Relaxed crystal structures

Sc2GaO4 (Immm), relaxed in r2SCAN:
{"group": "Immm", "cell": {"a": 3.123, "b": 5.298, "c": 10.44}, "sites": [["Sc", "4i", 0, 0, 0.3032], ["Ga", "2a", 0, 0, 0], ["O", "8l", 0, 0.2497, 0.1441]]}

Sc2GaO4 (C2/m), relaxed in r2SCAN:
{"group": "C2/m", "cell": {"a": 20.952, "b": 3.157, "c": 5.439, "beta": 100.38}, "sites": [["Ga", "4i", 0.0584, 0, 0.009], ["O", "4i", 0.6012, 0, 0.1668], ["O", "4i", 0.0852, 0, 0.6952], ["Sc", "4i", 0.6292, 0, 0.567], ["O", "4i", 0.1938, 0, 0.4384], ["O", "4i", 0.7099, 0, 0.8504], ["Sc", "4i", 0.7298, 0, 0.231]]}

Sc2GaO4 (P21/c), relaxed in r2SCAN:
{"group": "P2_1/c", "cell": {"a": 6.585, "b": 9.959, "c": 10.932, "beta": 107.22}, "sites": [["Sc", "4e", 0.4127, 0.1143, 0.5791], ["Sc", "4e", 0.9155, 0.1132, 0.5776], ["Sc", "4e", 0.2311, 0.126, 0.2069], ["Sc", "4e", 0.7267, 0.124, 0.207], ["Ga", "4e", 0.6453, 0.1533, 0.8966], ["Ga", "4e", -0.0002, 0.1528, 0.8931], ["O", "4e", 0.3157, 0.02, 0.3883], ["O", "4e", 0.8241, 0.0233, 0.391], ["O", "4e", 0.5411, 0.9823, 0.8554], ["O", "4e", 0.0668, 0.978, 0.863], ["O", "4e", 0.4827, 0.2399, 0.7474], ["O", "4e", 0.0114, 0.2371, 0.7416], ["O", "4e", 0.6335, 0.2545, 0.0396], ["O", "4e", 0.1578, 0.2524, 0.0341]]}

Sc2GaO4 (C2/m), relaxed in r2SCAN:
{"group": "C2/m", "cell": {"a": 14.529, "b": 3.134, "c": 7.41, "beta": 92.21}, "sites": [["Ga", "4i", -0.006, 0, 0.1714], ["O", "4i", 0.1063, 0, 0.3345], ["O", "4i", 0.4492, 0, 0.2899], ["Sc", "4i", 0.6427, 0, 0.5066], ["O", "4i", 0.7761, 0, 0.356], ["Sc", "4i", 0.2227, 0, 0.1616], ["O", "4i", 0.6754, 0, 0.0205]]}

Sc2GaO4 (C2/c), relaxed in r2SCAN:
{"group": "C2/c", "cell": {"a": 22.842, "b": 6.124, "c": 5.376, "beta": 99.74}, "sites": [["Ga", "8f", 0.0538, 0.1425, 0.299], ["O", "8f", 0.0939, 0.6219, 0.6742], ["O", "8f", 0.0855, 0.1094, 0.6491], ["Sc", "8f", 0.1293, 0.6509, 0.3634], ["O", "8f", 0.2001, 0.6089, 0.0642], ["O", "8f", 0.2012, 0.1428, 0.0378], ["Sc", "8f", 0.2445, 0.1208, 0.7359]]}

Sc2GaO4 (P21/c), relaxed in r2SCAN:
{"group": "P2_1/c", "cell": {"a": 12.013, "b": 5.369, "c": 5.646, "beta": 97.88}, "sites": [["Sc", "4e", 0.0928, 0.014, 0.3312], ["Sc", "4e", 0.2279, -0.0191, 0.8256], ["Ga", "4e", 0.4057, 0.0658, 0.5135], ["O", "4e", 0.0671, 0.8393, 0.6739], ["O", "4e", 0.1576, 0.3005, 0.5692], ["O", "4e", 0.2671, 0.8661, 0.4707], ["O", "4e", 0.3749, 0.1523, 0.8238]]}

Sc2GaO4 (R3m), relaxed in r2SCAN:
{"group": "R3m", "cell": {"a": 6.172, "c": 34.056}, "sites": [["Sc", "3a", 0, 0, 0], ["Sc", "3a", 0, 0, 0.6474], ["Sc", "9b", 0.8297, 0.1703, 0.0765], ["Sc", "9b", 0.1657, 0.8343, 0.923], ["Ga", "3a", 0, 0, 0.3512], ["Ga", "3a", 0, 0, 0.4608], ["Ga", "3a", 0, 0, 0.534], ["Ga", "3a", 0, 0, 0.1768], ["O", "3a", 0, 0, 0.2942], ["O", "3a", 0, 0, 0.7063], ["O", "3a", 0, 0, 0.0991], ["O", "3a", 0, 0, 0.8965], ["O", "9b", 0.1635, 0.8365, 0.0339], ["O", "9b", 0.8446, 0.1554, 0.9617], ["O", "9b", 0.4948, 0.5052, 0.1042], ["O", "9b", 0.5009, 0.4991, 0.892]]}

Sc2GaO4 (P-3), relaxed in r2SCAN:
{"group": "P-3", "cell": {"a": 5.277, "c": 31.562}, "sites": [["Ga", "3e", 0.5, 0, 0], ["Ga", "2d", "1/3", "2/3", 0.0822], ["Sc", "2c", 0, 0, 0.1203], ["Sc", "2d", "2/3", "1/3", 0.1353], ["Sc", "2d", "1/3", "2/3", 0.1945], ["Sc", "2c", 0, 0, 0.215], ["Ga", "2d", "2/3", "1/3", 0.2677], ["Ga", "2d", "1/3", "2/3", 0.2858], ["Sc", "2c", 0, 0, 0.3381], ["Sc", "2d", "2/3", "1/3", 0.3593], ["Sc", "2d", "1/3", "2/3", 0.414], ["Sc", "2c", 0, 0, 0.4343], ["Sc", "2d", "2/3", "1/3", 0.4902], ["O", "6g", 0.3535, 0.3414, 0.0925], ["O", "6g", 0.3031, 0.0026, 0.1666], ["O", "6g", 0.0229, 0.652, 0.2419], ["O", "6g", 0.9775, 0.3496, 0.3116], ["O", "6g", 0.7019, 0.0001, 0.3864], ["O", "6g", 0.6327, 0.6658, 0.462]]}

Sc2GaO4 (P21/c), relaxed in r2SCAN:
{"group": "P2_1/c", "cell": {"a": 12.125, "b": 5.375, "c": 5.416, "beta": 100.81}, "sites": [["Sc", "4e", 0.0903, 0.0107, 0.3332], ["Sc", "4e", 0.2364, 0.9899, 0.8433], ["Ga", "4e", 0.4045, 0.44, 0.9201], ["O", "4e", 0.0708, 0.8468, 0.6893], ["O", "4e", 0.1559, 0.2937, 0.5831], ["O", "4e", 0.2731, 0.8746, 0.4818], ["O", "4e", 0.3736, 0.1347, 0.0706]]}

Sc2O3 (Pbcn), no spin, relaxed in r2SCAN:
{"group": "Pbcn", "cell": {"a": 7.739, "b": 5.329, "c": 5.478}, "sites": [["Sc", "8d", 0.1131, 0.7525, 0.0292], ["O", "8d", 0.8485, 0.6075, 0.1021], ["O", "4c", 0, 0.046, 0.25]]}

Sc2GaO4 (Pc), relaxed in r2SCAN:
{"group": "Pc", "cell": {"a": 24.086, "b": 5.375, "c": 5.557, "beta": 99.51}, "sites": [["Sc", "2a", 0.0472, 0.7479, 0.336], ["Sc", "2a", 0.1171, 0.7523, 0.8347], ["Sc", "2a", 0.2104, 0.2574, 0.0057], ["Sc", "2a", 0.2792, 0.2391, 0.5092], ["Sc", "2a", 0.9533, 0.7521, 0.6647], ["Sc", "2a", 0.8835, 0.7477, 0.1659], ["Sc", "2a", 0.7901, 0.2426, 0.995], ["Sc", "2a", 0.7213, 0.261, 0.4916], ["Ga", "2a", 0.3676, 0.3023, 0.1997], ["Ga", "2a", 0.633, 0.1979, 0.8015], ["Ga", "2a", 0.4635, 0.1617, 0.2308], ["Ga", "2a", 0.5376, 0.3382, 0.785], ["O", "2a", 0.0331, 0.6031, 0.6867], ["O", "2a", 0.082, 0.0468, 0.5856], ["O", "2a", 0.1305, 0.5998, 0.4851], ["O", "2a", 0.197, 0.0949, 0.3511], ["O", "2a", 0.2433, 0.5476, 0.2499], ["O", "2a", 0.2975, 0.112, 0.1549], ["O", "2a", 0.3535, 0.4089, 0.5126], ["O", "2a", 0.9674, 0.8969, 0.314], ["O", "2a", 0.9185, 0.4532, 0.4151], ["O", "2a", 0.8701, 0.9003, 0.5156], ["O", "2a", 0.8035, 0.405, 0.6495], ["O", "2a", 0.7572, 0.9523, 0.7507], ["O", "2a", 0.7031, 0.3878, 0.8461], ["O", "2a", 0.6468, 0.0921, 0.4877], ["O", "2a", 0.5117, 0.6184, 0.593], ["O", "2a", 0.4893, 0.1176, 0.5786]]}

Sc2O3 (Pnma), no spin, relaxed in r2SCAN:
{"group": "Pnma", "cell": {"a": 12.638, "b": 3.194, "c": 5.602}, "sites": [["Sc", "4c", 0.0345, 0.25, 0.7435], ["Sc", "4c", 0.19, 0.25, 0.1398], ["O", "4c", 0.0869, 0.75, 0.9867], ["O", "4c", 0.0639, 0.25, 0.3772], ["O", "4c", 0.2243, 0.25, 0.7651]]}

Sc2GaO4 (P21/c), relaxed in r2SCAN:
{"group": "P2_1/c", "cell": {"a": 24.011, "b": 5.334, "c": 5.655, "beta": 95.72}, "sites": [["Sc", "4e", 0.0467, 0.0018, 0.2157], ["Sc", "4e", 0.1156, 0.5027, 0.2981], ["Sc", "4e", 0.2086, 0.0082, 0.2291], ["Sc", "4e", 0.2763, 0.5116, 0.3054], ["Ga", "4e", 0.3642, 0.054, 0.2104], ["Ga", "4e", 0.4585, 0.5842, 0.8207], ["O", "4e", 0.0326, 0.148, 0.8524], ["O", "4e", 0.081, 0.7007, 0.0067], ["O", "4e", 0.1291, 0.1513, 0.1599], ["O", "4e", 0.195, 0.6563, 0.3715], ["O", "4e", 0.2409, 0.1996, 0.523], ["O", "4e", 0.2947, 0.6387, 0.6764], ["O", "4e", 0.3502, 0.1589, 0.8862], ["O", "4e", 0.4881, 0.6816, 0.1287]]}
